Relaxed point defects in Li2Zn2W2O9 (P-3c1)

Each is one defect in a periodic cell, named by the atoms that it adds and removes. Nearby atoms may have rearranged, and its site needn't be the most stable one. Unless it was free, the lattice is the bulk crystal's, which may come from another functional.

W in place of one Zn atom (Li16O72W17Zn15, charge +4), loosely relaxed in r2SCAN:
120
Lattice="10.2738 0 0 5.1369 8.8974 0 0 0 14.131" pbc="T T T"
Li 5.128 2.914 0.071
Li 10.292 2.956 0.105
Li 7.733 7.409 0.074
Li 12.84 7.44 0.075
O 3.496 0.078 1.196
O 0.937 1.332 1.246
O 6.028 1.372 1.2
O 6.031 4.576 1.214
O 3.516 5.837 1.204
O 5.874 7.382 1.206
O 11.023 7.425 1.203
O 8.67 0.107 1.336
O 3.282 2.992 1.341
O 8.386 2.967 1.263
O 11.226 4.586 1.257
O 8.616 5.779 1.344
W 12.869 4.526 1.948
W 5.204 8.841 1.949
W 10.272 8.889 1.92
W 7.628 4.424 1.958
Zn 2.598 1.435 2.565
Zn 7.659 1.474 2.559
Zn 10.3 5.971 2.577
Zn 5.142 5.932 2.671
O 6.589 0.063 3.486
O 4.361 1.217 3.488
O 11.898 3.094 3.548
O 9.352 4.289 3.55
O 9.609 7.609 3.491
O 6.543 8.876 3.547
O 9.585 1.485 3.552
O 6.994 3.24 3.561
O 3.993 4.423 3.571
O 7.017 5.687 3.58
O 12.16 5.666 3.554
O 14.683 7.668 3.572
Zn 5.124 2.855 4.264
Zn 7.808 7.453 4.296
Zn 12.762 7.478 4.267
W 10.28 2.961 4.474
W 5.147 0 5.062
W 2.676 4.535 5.109
W 7.577 4.485 5.114
W 5.168 8.756 5.103
O 10.929 1.545 5.709
O 8.728 3.098 5.711
O 11.176 4.228 5.711
O 5.844 1.499 5.766
O 3.487 3.111 5.767
O 8.423 5.891 5.774
O 11.234 7.541 5.761
O 8.64 8.753 5.773
O 13.813 8.769 5.786
O 6.062 7.511 5.937
O 6.066 4.356 5.97
O 13.59 5.917 5.958
Li 2.653 1.436 7.026
Li 7.661 1.421 7.017
Li 10.266 5.993 7.014
Li 5.145 5.908 7.137
Li 5.164 2.945 7.448
Li 7.71 7.412 7.496
Li 12.841 7.392 7.451
Li 10.283 2.952 7.746
O 1.624 0.117 8.278
O 6.778 0.097 8.276
O 4.237 1.343 8.275
O 9.344 1.333 8.311
O 1.885 2.948 8.302
O 7.023 2.971 8.279
O 4.22 4.54 8.326
O 9.347 4.577 8.312
O 6.801 5.805 8.334
O 11.932 5.767 8.276
O 4.419 7.411 8.314
O 9.566 7.413 8.283
W 2.583 4.434 9.049
W 5.143 8.875 9.048
W 10.286 8.886 9.023
W 7.71 4.437 9.057
Zn 2.57 1.475 9.909
Zn 7.721 1.473 9.897
Zn 10.277 5.913 9.893
Zn 5.145 5.914 9.951
O 0.719 1.244 10.599
O 5.872 1.236 10.575
O 3.304 3.181 10.611
O 8.448 3.186 10.602
O 6.274 4.428 10.603
O 11.406 4.428 10.593
O 3.291 5.687 10.6
O 8.433 5.69 10.618
O 5.869 7.636 10.596
O 11.002 7.628 10.58
O 8.837 8.888 10.576
O 13.973 8.882 10.609
Zn 5.153 2.944 11.325
Zn 7.714 7.413 11.324
Zn 12.84 7.401 11.321
Zn 10.285 2.955 11.356
W 10.283 8.881 12.133
W 2.577 4.427 12.159
W 7.723 4.444 12.166
W 15.405 8.889 12.16
O 4.424 1.461 12.864
O 9.564 1.462 12.914
O 6.788 3.085 12.884
O 11.926 3.077 12.908
O 4.201 4.314 12.91
O 9.348 4.317 12.922
O 7.002 5.909 12.91
O 12.137 5.912 12.878
O 9.366 7.527 12.874
O 14.495 7.534 12.904
O 6.775 8.757 12.878
O 11.915 8.774 12.877
Li 2.569 1.436 13.687
Li 7.686 1.49 13.693
Li 5.143 5.915 13.724
Li 10.312 5.936 13.711

W in place of one Zn atom (Li16O72W17Zn15, charge +3, atomic moments summing to 1 μB), loosely relaxed in r2SCAN:
120
Lattice="10.2738 0 0 5.1369 8.8974 0 0 0 14.131" pbc="T T T"
Li 5.136 2.927 0.117
Li 10.286 2.957 0.125
Li 7.731 7.408 0.118
Li 12.839 7.427 0.118
O 3.503 0.09 1.208
O 0.939 1.341 1.223
O 6.048 1.361 1.211
O 8.406 2.957 1.234
O 6.054 4.564 1.223
O 11.215 4.574 1.231
O 3.506 5.812 1.214
O 5.864 7.396 1.222
O 11.013 7.416 1.214
O 8.665 0.11 1.329
O 3.28 2.979 1.335
O 8.623 5.778 1.335
W 10.278 8.888 1.933
W 7.664 4.404 1.962
W 12.84 4.498 1.957
W 5.199 8.874 1.958
Zn 2.588 1.453 2.626
Zn 7.692 1.472 2.627
Zn 10.286 5.943 2.631
Zn 5.144 5.927 2.661
O 6.589 0.047 3.501
O 4.373 1.219 3.502
O 6.984 3.22 3.54
O 12.155 5.681 3.534
O 9.602 7.611 3.504
O 6.562 8.867 3.533
O 9.591 1.39 3.559
O 11.975 3.136 3.564
O 9.27 4.331 3.565
O 4.011 4.429 3.567
O 7.001 5.693 3.573
O 14.683 7.646 3.57
Zn 5.138 2.866 4.274
Zn 7.791 7.451 4.29
Zn 12.767 7.456 4.273
W 10.284 2.959 4.505
W 2.695 4.508 5.091
W 7.596 4.509 5.093
W 5.133 8.755 5.086
W 10.281 8.892 5.071
O 10.961 1.504 5.69
O 8.68 3.09 5.693
O 11.202 4.282 5.692
O 5.849 1.484 5.786
O 3.503 3.091 5.795
O 8.421 5.913 5.802
O 11.221 7.533 5.78
O 8.639 8.757 5.789
O 13.787 8.767 5.809
O 6.068 4.347 5.938
O 13.593 5.915 5.932
O 6.054 7.511 5.917
Li 2.649 1.45 6.973
Li 7.661 1.421 6.971
Li 10.261 5.994 6.967
Li 5.144 5.917 7.078
Li 5.15 2.951 7.391
Li 7.713 7.409 7.408
Li 12.846 7.402 7.392
Li 10.282 2.955 7.683
O 1.626 0.118 8.277
O 6.776 0.103 8.283
O 4.231 1.345 8.284
O 9.349 1.339 8.307
O 1.877 2.958 8.298
O 7.015 2.974 8.279
O 4.217 4.549 8.32
O 9.346 4.571 8.305
O 6.798 5.806 8.324
O 11.931 5.776 8.279
O 4.421 7.413 8.315
O 9.566 7.416 8.286
W 2.581 4.441 9.046
W 5.146 8.88 9.047
W 10.282 8.888 9.027
W 7.707 4.44 9.05
Zn 2.572 1.478 9.885
Zn 7.717 1.473 9.884
Zn 5.142 5.919 9.927
Zn 10.276 5.918 9.88
O 0.723 1.247 10.595
O 5.869 1.239 10.582
O 3.304 3.184 10.606
O 8.445 3.187 10.596
O 6.271 4.432 10.599
O 11.404 4.432 10.592
O 3.29 5.692 10.598
O 8.432 5.693 10.611
O 5.871 7.637 10.595
O 11.002 7.631 10.584
O 8.836 8.891 10.582
O 13.972 8.885 10.606
Zn 5.151 2.948 11.335
Zn 7.715 7.413 11.333
Zn 12.841 7.405 11.331
Zn 10.283 2.957 11.354
W 10.282 8.884 12.139
W 2.578 4.429 12.156
W 7.72 4.444 12.159
W 5.134 8.889 12.156
O 4.426 1.462 12.874
O 9.563 1.463 12.905
O 6.792 3.084 12.883
O 11.93 3.078 12.902
O 4.203 4.317 12.908
O 9.348 4.32 12.911
O 7.002 5.908 12.908
O 12.136 5.911 12.88
O 9.365 7.528 12.88
O 14.498 7.535 12.904
O 6.775 8.763 12.881
O 11.914 8.773 12.882
Li 2.573 1.439 13.752
Li 7.688 1.489 13.756
Li 5.143 5.918 13.776
Li 10.309 5.935 13.762
